Relaxed point defects in GaSbO4 (I41md)

Each is one defect in a periodic cell, named by the atoms that it adds and removes. Nearby atoms may have rearranged, and its site needn't be the most stable one. Unless it was free, the lattice is the bulk crystal's, which may come from another functional.

O in place of one Sb atom (Ga16O65Sb15, charge -3), loosely relaxed in r2SCAN+rVV10:
96
Lattice="6.4886 -6.4886 6.0857 6.4886 6.4886 6.0857 -6.4886 -6.4886 6.0857" pbc="T T T"
O 1.272 -0.002 1.431
O 0.082 -2.053 3.034
O -2.008 -3.23 4.541
Sb 0.024 -3.163 4.545
Ga 3.171 -0.002 4.51
O 2.042 -3.263 4.594
O 4.505 -3.27 4.569
O 1.396 -0.023 4.62
O 4.508 3.252 4.567
Ga 0.137 -0.009 5.857
O -0.003 -4.487 6.027
Ga -6.395 -6.496 6.125
O 3.251 -5.253 6.107
O -3.183 -5.229 6.061
O 6.454 -4.54 6.087
Sb -3.201 -3.252 6.106
Sb 3.268 -3.255 6.138
O 6.471 -1.97 6.091
O -0.05 -1.937 6.076
O 3.345 -1.278 6.138
Ga 6.449 0.011 6.057
O 3.327 1.261 6.128
O 6.481 1.978 6.103
Sb 3.271 3.239 6.135
Ga -0.002 -3.237 7.537
Sb -3.356 -6.49 7.643
O -1.29 -6.482 7.586
O 1.18 -6.483 7.59
O 4.533 -3.309 7.624
Ga 6.52 -3.277 7.603
O -1.941 -3.222 7.598
O 1.953 -3.227 7.589
O 1.266 -0.003 7.621
Sb 3.254 -0.004 7.649
O 5.252 0.013 7.62
O 7.769 0 7.586
O 4.52 3.273 7.619
Ga 6.508 3.341 7.619
Sb 3.17 -6.51 7.661
O 5.128 -6.755 7.784
O -0.015 -8.496 9.131
O -3.154 -7.788 9.096
O 3.024 -7.8 9.124
O -3.168 -5.19 9.098
O 3.08 -5.207 9.117
O -0.006 -4.494 9.128
O 6.728 -4.337 9.122
Ga -3.258 -3.27 9.08
Ga 3.241 -3.254 9.086
O 0.01 -2.007 9.135
O 6.49 -1.911 9.125
O 3.264 -1.294 9.12
O 3.253 1.287 9.119
O 6.519 1.957 9.125
Sb -0.082 -6.496 9.156
O 5.542 -6.078 9.17
Sb 0.003 -0.007 9.16
Sb 6.523 0.024 9.17
O 5.087 -6.679 10.416
O 1.208 -6.483 10.647
Ga 3.138 -6.497 10.593
O 4.494 -3.283 10.622
Sb 6.525 -3.254 10.644
O 1.302 -0.002 10.619
Ga 3.259 0 10.61
O 5.209 0.014 10.628
Ga 9.751 -0.002 10.611
O 1.984 -9.755 10.666
Sb -0.002 -9.743 10.703
O -1.324 -6.484 10.655
Sb 0.002 -3.255 10.7
O 1.995 -3.242 10.655
O 8.537 -3.197 10.685
O 7.797 0.002 10.663
O 6.434 -4.553 12.121
O -0.021 -1.956 12.149
O 6.476 -1.975 12.136
O 3.316 -1.265 12.14
Ga 6.447 0.023 12.112
O 3.267 -7.73 12.153
O 3.26 -5.249 12.15
Sb 3.283 -3.241 12.191
O 9.722 -1.251 12.179
O 2.003 -9.684 13.639
O 1.997 -3.26 13.647
Ga 6.483 -3.273 13.62
Sb 3.276 -6.488 13.722
O 5.262 -6.484 13.671
O 4.547 -3.283 13.679
O 8.431 -3.28 13.664
O 3.266 -7.774 15.199
O 3.255 -5.202 15.2
O 6.495 -4.494 15.22
Ga 3.232 -3.221 15.167
Ga 9.721 -3.243 15.173
O 5.225 -6.489 16.749

O in place of one Sb atom (Ga16O65Sb15, charge -5), loosely relaxed in r2SCAN+rVV10:
96
Lattice="6.4886 -6.4886 6.0857 6.4886 6.4886 6.0857 -6.4886 -6.4886 6.0857" pbc="T T T"
O 1.313 0.018 1.443
Ga -3.211 -3.217 3.017
O 0.01 -2.01 3.06
Ga 3.219 0 4.531
O 4.513 -3.262 4.583
O -2.014 -3.223 4.586
Sb 0.017 -3.15 4.553
O 2.043 -3.245 4.593
O 1.448 -0.019 4.635
O 4.518 3.29 4.589
O 0.003 -4.493 6.037
O -3.161 -5.226 6.07
O 3.233 -5.236 6.089
Sb -3.231 -3.245 6.141
Sb 3.264 -3.243 6.146
O 6.483 -2 6.127
O 0.017 -1.949 6.086
O 3.369 -1.268 6.146
O 3.358 1.279 6.143
O 6.495 1.942 6.099
O 5.222 -7.044 7.158
Ga 0.01 -3.214 7.528
O -1.256 -6.49 7.603
O 1.229 -6.488 7.609
O 4.524 -3.257 7.634
O -1.943 -3.201 7.609
O 1.961 -3.209 7.595
O 1.271 0.005 7.625
O 5.245 0.001 7.631
O 7.745 -0.001 7.629
O 4.538 3.272 7.599
Ga 6.503 3.397 7.62
Sb -3.32 -6.483 7.666
Sb 3.282 -6.452 7.69
Ga 6.49 -3.407 7.653
Sb 3.242 0.008 7.659
O 5.087 -5.899 8.148
O -0.004 -8.503 9.139
O -3.111 -7.787 9.114
O 3.144 -7.779 9.111
O -3.101 -5.188 9.122
O -0.011 -4.507 9.119
Ga -3.255 -3.269 9.103
Ga 3.248 -3.27 9.11
O 0.03 -2.027 9.131
O 3.275 -1.288 9.132
O 9.708 -1.298 9.133
Sb 0.001 -0.016 9.13
O 3.295 1.298 9.135
O 9.727 1.287 9.141
O 6.497 1.969 9.136
Sb -0.016 -6.505 9.165
O 2.929 -5.168 9.175
O 6.592 -4.43 9.202
O 6.498 -1.936 9.153
Sb 6.506 0.015 9.183
Ga 3.246 -6.467 10.617
O 1.324 0.015 10.588
Ga 3.281 0.001 10.616
Ga 9.763 -0.022 10.635
O 1.995 -9.755 10.665
Sb 0.011 -9.738 10.72
O 1.252 -6.55 10.661
O -1.284 -6.502 10.659
Sb 0.02 -3.301 10.689
O 4.48 -3.258 10.675
Sb 6.507 -3.282 10.671
O 2.008 -3.221 10.659
O 8.534 -3.24 10.684
O 5.217 0.007 10.657
O 7.79 0.028 10.658
O 5.005 -6.483 10.819
Ga 6.499 -6.469 11.768
O 0.144 -2.016 12.092
Ga 6.495 0.015 12.135
O -0.015 -11.048 12.154
O 3.102 -7.765 12.241
Ga -0.006 -6.51 12.161
O 3.099 -5.209 12.241
O 6.514 -4.516 12.186
Sb 3.25 -3.236 12.224
Sb 9.739 -3.225 12.233
O 6.496 -1.967 12.152
O 3.322 -1.256 12.16
O 9.542 -1.249 12.184
Ga 0.175 -0.026 12.156
Ga 6.5 -3.266 13.644
O 1.978 -9.795 13.688
Sb 3.263 -6.488 13.745
O 5.231 -6.495 13.706
O 4.544 -3.286 13.693
O 8.456 -3.289 13.714
O 1.984 -3.201 13.704
O 6.493 -4.489 15.236
Ga 3.246 -3.228 15.186
O 5.227 -6.521 16.688

O in place of one Sb atom (Ga16O65Sb15, charge -2, atomic moments summing to 0.9 μB), loosely relaxed in r2SCAN+rVV10:
96
Lattice="6.4886 -6.4886 6.0857 6.4886 6.4886 6.0857 -6.4886 -6.4886 6.0857" pbc="T T T"
Ga 0.001 0.002 0.144
O 1.305 0.007 1.46
O 0.005 -2.108 3.036
Ga 3.333 0.001 4.473
O -2.006 -3.243 4.554
Sb 0.002 -3.229 4.556
O 2.01 -3.248 4.554
O 4.494 -3.223 4.559
O 1.111 -0.002 4.568
O 4.494 3.23 4.56
O 0 -4.512 6.045
O 3.169 -1.226 6.042
O 3.172 1.229 6.042
O -3.166 -5.223 6.055
O 3.174 -5.223 6.055
Sb -3.223 -3.251 6.106
Sb 3.228 -3.251 6.106
O 0.004 -1.952 6.081
Ga 0.001 0 6.199
O 5.187 -6.488 7.545
Ga 0.002 -3.242 7.549
Sb -3.33 -6.486 7.621
O -1.266 -6.488 7.598
O 1.269 -6.485 7.596
Sb 3.332 -6.487 7.62
Ga 6.491 -3.306 7.588
O -1.946 -3.228 7.592
O 1.95 -3.231 7.591
O 4.504 -3.208 7.566
Sb 3.247 0.002 7.632
O 5.226 0 7.573
O 7.754 0.003 7.574
O 4.504 3.215 7.566
Ga 6.49 3.309 7.588
O 1.246 0.004 7.67
O 0.004 -8.485 9.122
O -3.219 -7.769 9.126
O 3.218 -7.769 9.125
Sb 0.003 -6.487 9.122
O -3.216 -5.204 9.127
O 3.222 -5.204 9.126
O 0.001 -4.489 9.123
O 6.489 -4.378 9.122
Ga -3.249 -3.255 9.074
Ga 3.251 -3.255 9.074
O 0.004 -1.997 9.147
O 6.491 -1.934 9.106
O 3.243 -1.285 9.1
O 3.247 1.288 9.101
O 6.488 1.937 9.107
Sb 6.49 0.001 9.153
Sb 0.001 0.002 9.264
O 6.484 -6.484 9.781
O 1.999 -9.715 10.645
O -1.254 -6.489 10.626
O 1.259 -6.485 10.626
Ga 3.163 -6.487 10.559
O 1.999 -3.261 10.645
Sb 6.49 -3.256 10.642
O 4.482 -3.238 10.64
O 8.498 -3.24 10.64
Ga 3.253 0.001 10.605
O 5.203 -0.001 10.628
O 7.777 0.002 10.628
Ga 9.727 0.001 10.605
Sb 0.003 -9.718 10.699
O 5.37 -6.495 10.66
Sb 0.002 -3.254 10.7
O 1.303 0.003 10.68
O 0 -10.994 12.148
O 3.319 -7.715 12.129
Ga 0.002 -6.487 12.124
O 3.32 -5.259 12.129
O 0.004 -1.979 12.149
O 6.491 -1.974 12.132
O 3.318 -1.262 12.142
O 9.659 -1.262 12.141
Ga 6.49 0.002 12.114
O 0.004 -8.437 12.167
O 0.001 -4.537 12.167
O 6.489 -4.535 12.164
Sb 3.265 -3.234 12.192
Sb 9.716 -3.234 12.191
Ga 6.491 -3.246 13.634
O 1.988 -9.701 13.652
Sb 3.245 -6.486 13.718
O 1.988 -3.276 13.652
O 4.543 -3.256 13.678
O 8.438 -3.259 13.677
O 5.245 -6.488 13.756
O 3.246 -7.774 15.186
O 3.248 -5.201 15.187
O 6.49 -4.488 15.232
Ga 3.24 -3.23 15.16
Ga 9.741 -3.23 15.16
O 5.188 -6.489 16.765

O in place of one Sb atom (Ga16O65Sb15, charge -4, atomic moments summing to 0.9 μB), loosely relaxed in r2SCAN+rVV10:
96
Lattice="6.4886 -6.4886 6.0857 6.4886 6.4886 6.0857 -6.4886 -6.4886 6.0857" pbc="T T T"
O 1.306 -0.02 1.401
O 0.018 -2.027 3.046
Ga 3.185 -0.002 4.511
O 4.506 -3.27 4.575
O -2.017 -3.22 4.57
O 2.035 -3.246 4.581
Sb 0.012 -3.147 4.558
O 1.418 -0.023 4.644
O 4.509 3.255 4.571
Ga 0.031 0.003 5.758
O -0.003 -4.503 6.028
O -3.165 -5.229 6.059
O 3.196 -5.24 6.079
Sb -3.227 -3.249 6.127
Sb 3.252 -3.246 6.135
O 0.028 -1.968 6.104
O 6.485 -1.975 6.102
O 3.362 -1.278 6.141
O 3.345 1.268 6.135
O 6.492 1.968 6.103
Sb 3.257 3.24 6.134
O 5.149 -6.625 7.442
Ga 0.003 -3.237 7.538
Sb -3.331 -6.492 7.647
O -1.277 -6.484 7.597
O 1.182 -6.494 7.598
Sb 3.16 -6.494 7.646
O 4.532 -3.318 7.607
Ga 6.512 -3.313 7.62
O -1.946 -3.212 7.602
O 1.962 -3.237 7.604
O 1.266 -0.001 7.627
Sb 3.242 -0.003 7.648
O 5.246 0.006 7.617
O 7.746 0.002 7.614
O 4.531 3.289 7.601
Ga 6.51 3.353 7.622
O 5.581 -6.232 8.702
O -0.013 -8.493 9.136
O -3.125 -7.786 9.105
O 3.137 -7.78 9.104
O -3.139 -5.196 9.106
O 3.111 -5.205 9.1
O -0.009 -4.499 9.125
O 6.609 -4.398 9.147
Ga -3.255 -3.27 9.089
Ga 3.257 -3.262 9.09
O 0.012 -2.015 9.139
O 6.484 -1.932 9.139
O 3.281 -1.297 9.12
O 9.725 -1.291 9.124
Sb -0.001 -0.007 9.142
O 3.276 1.293 9.118
O 9.725 1.288 9.123
O 6.502 1.967 9.137
Ga 3.258 3.256 9.09
Sb -0.064 -6.496 9.17
Sb 6.507 0.019 9.17
O 1.253 -6.494 10.625
Ga 3.256 -6.493 10.612
O 1.997 -3.239 10.649
O 1.318 0.001 10.592
Ga 3.269 0 10.606
O 5.206 0.011 10.632
Ga 9.749 -0.001 10.604
O 1.99 -9.754 10.655
Sb 0.004 -9.737 10.709
O -1.307 -6.489 10.667
Sb 0.007 -3.267 10.697
O 4.479 -3.287 10.65
Sb 6.506 -3.284 10.659
O 8.528 -3.224 10.676
O 7.786 0.003 10.655
O 5.014 -6.555 10.886
Ga 0 -6.488 12.146
O 0.016 -1.97 12.131
O 6.477 -1.962 12.134
O 3.336 -1.266 12.139
Ga 6.451 0.019 12.109
O -0.007 -11.028 12.16
O 3.085 -7.768 12.224
O 3.111 -5.217 12.217
O 6.507 -4.513 12.174
Sb 3.26 -3.243 12.21
O 9.685 -1.252 12.163
Ga 0.141 -0.013 12.151
Ga 6.492 -3.257 13.632
O 1.983 -9.77 13.675
Sb 3.264 -6.493 13.726
O 5.236 -6.49 13.714
O 4.543 -3.284 13.686
O 8.448 -3.25 13.688
O 1.983 -3.203 13.678
O 6.497 -4.486 15.227
Ga 3.238 -3.224 15.174
O 5.232 -6.491 16.736

Ga in place of one O atom (Ga17O63Sb16, charge +1), loosely relaxed in r2SCAN+rVV10:
96
Lattice="6.4886 -6.4886 6.0857 6.4886 6.4886 6.0857 -6.4886 -6.4886 6.0857" pbc="T T T"
O 1.312 0.172 1.529
O -0.032 -2.001 3.068
O 1.316 0.169 4.511
O -2.018 -3.213 4.605
Sb -0.012 -3.241 4.626
O 1.992 -3.247 4.555
O 4.48 -3.228 4.578
Ga 3.249 -0.075 4.568
O 4.563 3.299 4.611
O -3.201 -5.25 6.086
O 3.197 -5.243 6.067
O -0.022 -4.529 6.087
O 6.47 -4.457 6.112
Sb 3.221 -3.267 6.123
O 0.126 -1.953 6.086
O 3.226 -1.275 6.119
Ga 0.045 0.025 6.05
O 3.278 1.236 6.104
Sb 3.254 3.233 6.145
O 5.083 -6.742 7.346
Ga 6.422 -2.978 7.469
Sb -3.225 -6.579 7.589
O -1.261 -6.501 7.587
O 1.192 -6.469 7.615
Sb 3.151 -6.533 7.582
O 1.98 -3.317 7.625
O 4.542 -3.266 7.598
O -1.961 -3.19 7.576
Ga 0.031 -3.237 7.561
O 1.248 0.023 7.627
O 5.231 0.019 7.584
O 7.722 0.062 7.609
O 4.54 3.283 7.594
Ga 6.497 3.286 7.559
Sb 3.241 0.005 7.659
O -0.009 -8.471 9.12
O -3.223 -7.774 9.125
O 3.269 -7.779 9.113
O 3.393 -5.274 9.091
O -3.248 -5.188 9.089
Ga 7.82 -4.921 9.128
O -0.06 -4.474 9.122
Ga 3.259 -3.265 9.087
Ga -3.032 -3.108 9.136
O 0.018 -1.99 9.123
O 6.458 -1.916 9.068
O 3.236 -1.293 9.109
O 9.7 -1.25 9.121
O 3.273 1.295 9.118
O 6.456 2.038 9.128
Ga 3.252 3.234 9.092
Sb 5.914 -6.593 9.181
Sb -0.055 -6.472 9.162
Sb 6.47 0.06 9.152
O -1.314 -6.45 10.64
Ga 3.137 -6.534 10.642
O 1.247 -6.418 10.603
O 2.015 -3.312 10.622
O 4.457 -3.274 10.647
O 8.597 -3.318 10.625
Ga 3.241 0.006 10.583
O 5.189 0.011 10.628
Ga 9.719 0.024 10.6
O 1.284 0.066 10.624
O 7.756 0.055 10.612
O 1.981 -9.758 10.659
Sb -0.017 -9.735 10.658
Sb 6.468 -3.258 10.656
Sb 0.05 -3.219 10.693
O 5.031 -6.736 10.914
O 0.025 -8.36 12.067
Ga -0.005 -6.406 12.123
O 6.509 -1.967 12.116
O 0.134 -1.928 12.15
O 3.236 -1.277 12.113
O 9.548 -1.274 12.113
Ga 6.481 -0.006 12.089
Sb 3.205 -9.769 12.227
O 3.196 -5.257 12.177
O 0.007 -4.49 12.169
O 6.454 -4.534 12.201
Sb 3.234 -3.272 12.207
O 3.027 -7.794 12.254
Ga 6.486 -3.24 13.628
Sb 3.233 -6.469 13.733
O 5.227 -6.527 13.7
O 8.447 -3.254 13.697
O 1.962 -3.221 13.689
O 4.521 -3.213 13.67
O 1.889 -9.88 13.821
O 3.261 -5.188 15.198
O 6.452 -4.481 15.205
Ga 3.242 -3.249 15.168
Sb 6.468 -6.478 15.252
O 5.197 -6.484 16.727
Ga 6.516 -6.446 18.21

Ga in place of one O atom (Ga17O63Sb16, charge +3), loosely relaxed in r2SCAN+rVV10:
96
Lattice="6.4886 -6.4886 6.0857 6.4886 6.4886 6.0857 -6.4886 -6.4886 6.0857" pbc="T T T"
O 1.255 -0.011 1.543
O -0.038 -1.984 3.108
Ga 3.311 -0.011 4.517
O 1.336 0.055 4.521
Sb -0.019 -3.363 4.573
O -2.008 -3.272 4.574
O 1.979 -3.266 4.56
O 4.475 -3.248 4.572
O 4.472 3.268 4.569
Ga 0.371 -0.41 6.021
O 3.239 -5.254 6.095
O -3.259 -5.238 6.095
O 0.002 -4.585 6.081
O 6.485 -4.534 6.096
Sb -3.258 -3.257 6.128
Sb 3.222 -3.263 6.13
O -0.044 -2.123 6.076
O 6.484 -1.947 6.087
O 3.137 -1.246 6.088
O 3.26 1.244 6.096
Sb 3.255 3.245 6.13
O -1.24 -6.497 7.621
O 1.246 -6.503 7.648
O 5.242 -6.512 7.62
O -1.969 -3.253 7.592
Ga -0.017 -3.327 7.583
O 1.939 -3.273 7.604
O 4.514 -3.221 7.589
Ga 6.476 -3.238 7.565
O 5.257 -0.03 7.605
O 7.715 -0.009 7.611
O 1.254 0.081 7.598
O 4.513 3.265 7.604
Ga 6.445 3.276 7.566
Sb -3.239 -6.453 7.665
Sb 3.247 -6.491 7.653
Sb 3.288 0.002 7.653
O -3.178 -7.803 9.089
O 3.272 -7.793 9.123
O -3.229 -5.203 9.14
O 3.296 -5.226 9.148
O 6.457 -4.499 9.112
Ga -3.243 -3.261 9.076
Ga 3.243 -3.251 9.066
O -0.045 -1.945 9.089
O 3.23 -1.281 9.119
O 3.257 1.294 9.104
O 6.473 1.973 9.08
Ga 3.244 3.23 9.096
O -0.034 -8.421 9.217
Sb 6.485 -6.474 9.156
Sb -0.013 -6.429 9.189
O -0.034 -4.458 9.151
O 6.471 -2.02 9.159
Sb 6.47 -0.027 9.178
Ga 3.171 -6.554 10.583
O 1.931 -3.216 10.594
O 1.284 0.045 10.623
Ga 3.242 0.043 10.591
O 5.197 -0.003 10.645
O 7.778 0.004 10.62
Ga 9.734 0.004 10.619
Sb -0.012 -9.734 10.733
O 1.987 -9.723 10.65
O -1.277 -6.459 10.666
O 1.274 -6.447 10.654
O 4.414 -3.287 10.712
O 8.504 -3.266 10.664
Sb -0.055 -3.191 10.683
Sb 6.531 -3.242 10.696
O 5.276 -6.395 10.801
Ga -0.006 -6.464 12.132
Ga 6.498 0.005 12.131
O 3.253 -7.726 12.169
O 3.283 -5.21 12.175
Ga 5.211 -4.902 12.19
O 0.019 -4.486 12.16
Sb 3.047 -3.102 12.175
O 0.039 -1.929 12.168
O 6.518 -1.935 12.179
O 3.235 -1.187 12.175
O 9.712 -1.249 12.185
O 4.589 -3.404 13.487
O 5.261 -6.353 13.571
O 1.952 -9.704 13.691
O 8.416 -3.298 13.66
O 1.944 -3.222 13.73
Sb 3.175 -6.555 13.761
Ga 6.556 -2.965 13.767
O 3.29 -7.79 15.223
O 3.277 -5.213 15.169
O 6.453 -4.424 15.187
Ga 3.25 -3.268 15.188
Sb 6.483 -6.434 15.26
O 5.2 -6.46 16.719
Ga 6.499 -6.469 18.215

Ga in place of one O atom (Ga17O63Sb16, charge +5), loosely relaxed in r2SCAN+rVV10:
96
Lattice="6.4886 -6.4886 6.0857 6.4886 6.4886 6.0857 -6.4886 -6.4886 6.0857" pbc="T T T"
O 1.266 0.02 1.546
Ga 3.193 -3.278 3.079
O -0.051 -1.923 3.129
Ga 3.335 -0.007 4.518
O 1.376 0.074 4.522
O -2.017 -3.265 4.575
Sb -0.04 -3.304 4.587
O 4.462 -3.262 4.572
O 1.955 -3.24 4.584
O 4.467 3.26 4.572
Ga 0.484 -0.443 6.029
O -3.253 -5.255 6.085
O 3.216 -5.262 6.098
O -0.001 -4.572 6.056
Sb -3.269 -3.27 6.122
Sb 3.221 -3.27 6.131
O -0.076 -2.101 6.106
O 6.456 -1.939 6.067
O 3.132 -1.248 6.099
O 3.248 1.245 6.101
Sb 3.264 3.235 6.14
Ga 6.473 -3.246 7.496
O -1.231 -6.506 7.589
O 1.248 -6.525 7.636
O -1.974 -3.268 7.582
Ga -0.031 -3.342 7.586
O 1.923 -3.279 7.59
O 4.51 -3.269 7.597
O 7.695 0.033 7.602
O 1.253 0.097 7.611
O 5.248 0.06 7.584
O 4.516 3.267 7.617
Ga 6.433 3.32 7.561
Sb -3.228 -6.459 7.658
Sb 3.257 -6.491 7.66
O 5.258 -6.454 7.651
Sb 3.294 -0.004 7.659
Ga 3.198 -3.282 9.028
O 6.432 -1.898 8.971
O -3.155 -7.814 9.078
O 3.286 -7.793 9.133
O -3.208 -5.21 9.133
Ga -3.217 -3.289 9.065
O -0.037 -1.949 9.092
O 3.278 -1.315 9.123
O 3.272 1.277 9.12
O 6.484 2.046 9.089
Ga 3.243 3.218 9.106
O -0.063 -8.423 9.198
Sb -0.031 -6.432 9.166
Sb 6.522 -6.418 9.168
O 3.284 -5.236 9.181
O -0.011 -4.458 9.154
O 6.494 -4.419 9.158
O 9.752 -1.332 9.161
Sb 6.453 0.091 9.151
Sb 6.565 -2.969 10.506
O 1.978 -9.714 10.647
Ga 3.077 -6.592 10.583
O 1.23 -6.469 10.643
O 2.009 -3.203 10.597
O 5.213 -0.067 10.643
O 7.756 -0.09 10.606
O 1.286 0.024 10.619
Ga 3.236 0.026 10.593
Ga 9.737 -0.008 10.639
Sb -0.022 -9.726 10.713
O -1.278 -6.442 10.657
O 8.456 -3.317 10.681
Sb -0.042 -3.178 10.676
O 4.644 -3.506 10.842
O 5.376 -6.298 10.887
Ga -0.023 -6.445 12.124
Ga 6.512 0.031 12.13
O -0.002 -11.022 12.158
O 3.248 -7.724 12.171
O 3.138 -5.225 12.186
Ga 4.986 -5.016 12.191
O 0.052 -4.456 12.153
Sb 3.052 -3.109 12.215
O 6.531 -2.031 12.175
O 0.062 -1.914 12.165
O 9.718 -1.263 12.198
O 3.289 -1.217 12.172
O 4.674 -3.533 13.424
O 5.232 -6.344 13.584
O 1.947 -9.711 13.69
O 8.42 -3.317 13.664
Sb 3.135 -6.588 13.792
O 1.954 -3.195 13.764
Ga 6.585 -3.002 13.805
O 3.234 -5.227 15.189
O 6.462 -4.434 15.195
Sb 6.47 -6.437 15.267
O 5.195 -6.469 16.726
Ga 6.503 -6.461 18.215

Ga in place of one O atom (Ga17O63Sb16, charge +2, atomic moments summing to 0.8 μB), loosely relaxed in r2SCAN+rVV10:
96
Lattice="6.4886 -6.4886 6.0857 6.4886 6.4886 6.0857 -6.4886 -6.4886 6.0857" pbc="T T T"
O 1.271 0.18 1.594
O 3.226 -1.29 3.041
O -0.008 -2.048 3.059
O 1.263 0.159 4.446
Sb -0.01 -3.287 4.63
O 1.987 -3.271 4.556
O -2.011 -3.227 4.597
O 4.479 -3.219 4.576
Ga 3.271 -0.083 4.557
O 4.547 3.29 4.615
O -3.241 -5.254 6.104
O 3.216 -5.247 6.08
O -0.026 -4.543 6.103
O 6.48 -4.457 6.109
Sb 3.217 -3.267 6.118
O 0.099 -1.953 6.059
O 3.191 -1.27 6.103
Ga 0.025 0.02 6.073
O 3.231 1.226 6.076
Sb 3.238 3.23 6.141
O 5.152 -6.63 7.444
Ga 6.401 -2.991 7.457
Sb -3.218 -6.58 7.6
O -1.259 -6.513 7.595
O 1.207 -6.475 7.615
Sb 3.174 -6.517 7.61
O 1.968 -3.304 7.613
O 4.528 -3.25 7.594
O -1.952 -3.195 7.56
Ga 0.033 -3.23 7.562
O 1.237 0.019 7.624
O 5.225 -0.009 7.582
O 7.717 0.033 7.613
Ga 6.485 3.24 7.551
O 4.532 3.263 7.586
Sb 3.231 0.001 7.653
O -0.003 -8.471 9.119
O 3.284 -7.78 9.115
O -3.226 -5.185 9.093
O 3.358 -5.246 9.099
Ga 7.889 -4.794 9.12
O -0.064 -4.47 9.127
Ga 3.237 -3.258 9.082
Ga -2.985 -3.072 9.121
O -0.004 -1.987 9.127
O 6.451 -1.961 9.085
O 3.22 -1.293 9.108
O 9.705 -1.237 9.123
O 3.27 1.29 9.112
O 6.445 2.007 9.129
Ga 3.249 3.233 9.085
Sb 6.107 -6.653 9.189
Sb -0.036 -6.47 9.163
Sb 6.461 0.032 9.158
O -1.305 -6.468 10.636
Ga 3.156 -6.516 10.622
O 1.258 -6.424 10.609
O 2.005 -3.299 10.629
O 4.444 -3.255 10.65
O 8.559 -3.322 10.592
Ga 3.233 0.004 10.583
O 5.184 -0.011 10.639
O 7.753 0.033 10.618
Ga 9.717 0.031 10.608
O 1.278 0.063 10.627
O 1.985 -9.758 10.655
Sb -0.015 -9.731 10.654
Sb 0.043 -3.215 10.696
Sb 6.426 -3.245 10.682
O 5.087 -6.63 10.83
O 0.038 -8.367 12.069
Ga -0.002 -6.419 12.12
O 6.512 -1.966 12.131
O 3.194 -1.272 12.129
O 9.617 -1.267 12.136
Ga 6.486 -0.01 12.103
Sb 3.209 -9.762 12.215
O 3.088 -7.78 12.23
O 3.211 -5.256 12.17
O -0.005 -4.502 12.157
O 6.466 -4.533 12.191
Sb 3.216 -3.271 12.214
O 0.102 -1.928 12.168
Ga 6.481 -3.237 13.641
Sb 3.226 -6.463 13.728
O 5.222 -6.523 13.696
O 8.441 -3.254 13.69
O 1.949 -3.247 13.692
O 4.514 -3.203 13.666
O 1.9 -9.851 13.821
O 3.261 -5.191 15.199
O 6.446 -4.481 15.204
Ga 3.24 -3.259 15.168
Sb 6.462 -6.475 15.254
O 5.194 -6.481 16.733
Ga 6.511 -6.442 18.199

Ga in place of one O atom (Ga17O63Sb16, charge +4, atomic moments summing to 0.7 μB), loosely relaxed in r2SCAN+rVV10:
96
Lattice="6.4886 -6.4886 6.0857 6.4886 6.4886 6.0857 -6.4886 -6.4886 6.0857" pbc="T T T"
O 1.26 0.001 1.545
O -0.051 -1.959 3.118
Ga 3.318 -0.012 4.519
O 1.343 0.068 4.525
O -2.012 -3.275 4.575
Sb -0.029 -3.337 4.583
O 4.47 -3.256 4.575
O 1.968 -3.246 4.574
O 4.471 3.26 4.569
Ga 0.411 -0.416 6.035
O 3.224 -5.259 6.096
O -3.262 -5.247 6.091
O 0.011 -4.578 6.072
Sb -3.262 -3.264 6.127
Sb 3.221 -3.267 6.134
O -0.073 -2.108 6.088
O 6.468 -1.939 6.078
O 3.131 -1.247 6.094
O 3.247 1.241 6.099
Sb 3.266 3.236 6.137
Ga 6.475 -3.235 7.531
O -1.234 -6.5 7.605
O 1.246 -6.524 7.641
O 5.25 -6.481 7.63
O -1.97 -3.269 7.587
Ga -0.021 -3.331 7.583
O 1.934 -3.269 7.602
O 4.516 -3.245 7.591
O 5.257 0.014 7.595
O 7.709 0.004 7.608
O 1.258 0.087 7.612
O 4.516 3.256 7.612
Ga 6.439 3.295 7.565
Sb -3.232 -6.454 7.664
Sb 3.251 -6.494 7.653
Sb 3.295 -0.003 7.659
O -3.163 -7.809 9.084
O 3.29 -7.795 9.125
O -3.225 -5.207 9.14
O 6.465 -4.466 9.135
Ga -3.228 -3.272 9.069
Ga 3.233 -3.27 9.053
O 6.454 -1.964 9.08
O -0.048 -1.948 9.088
O 3.267 -1.301 9.126
O 3.262 1.284 9.112
O 6.485 2.007 9.087
Ga 3.243 3.222 9.101
Ga 9.716 3.214 9.134
O -0.053 -8.424 9.208
Sb 6.498 -6.456 9.158
Sb -0.022 -6.431 9.181
O 3.288 -5.233 9.16
O -0.017 -4.459 9.152
Sb 6.466 0.031 9.165
O 1.984 -9.715 10.648
Ga 3.134 -6.573 10.582
O 1.258 -6.466 10.646
O 1.965 -3.202 10.59
Sb 6.552 -3.115 10.599
O 1.286 0.029 10.62
Ga 3.242 0.035 10.592
O 5.208 -0.026 10.647
O 7.771 -0.044 10.617
Ga 9.735 -0.001 10.625
Sb -0.015 -9.727 10.728
O -1.278 -6.446 10.663
O 8.492 -3.281 10.668
Sb -0.048 -3.186 10.679
O 5.299 -6.344 10.83
O 4.496 -3.395 10.77
Ga -0.009 -6.453 12.126
Ga 6.505 0.016 12.131
O 0.003 -11.021 12.172
O 3.258 -7.727 12.17
O 3.207 -5.219 12.179
Ga 5.099 -4.932 12.16
O 0.047 -4.471 12.156
Sb 3.028 -3.105 12.2
O 6.514 -1.982 12.18
O 0.051 -1.923 12.166
O 9.72 -1.258 12.188
O 3.263 -1.202 12.175
O 4.618 -3.459 13.453
O 5.253 -6.335 13.568
O 1.949 -9.705 13.692
O 8.42 -3.306 13.661
Sb 3.162 -6.567 13.772
O 1.942 -3.204 13.757
Ga 6.569 -2.997 13.788
O 3.291 -7.801 15.229
O 3.258 -5.218 15.177
O 6.455 -4.429 15.193
Sb 6.477 -6.436 15.265
O 5.198 -6.46 16.723
Ga 6.504 -6.464 18.213
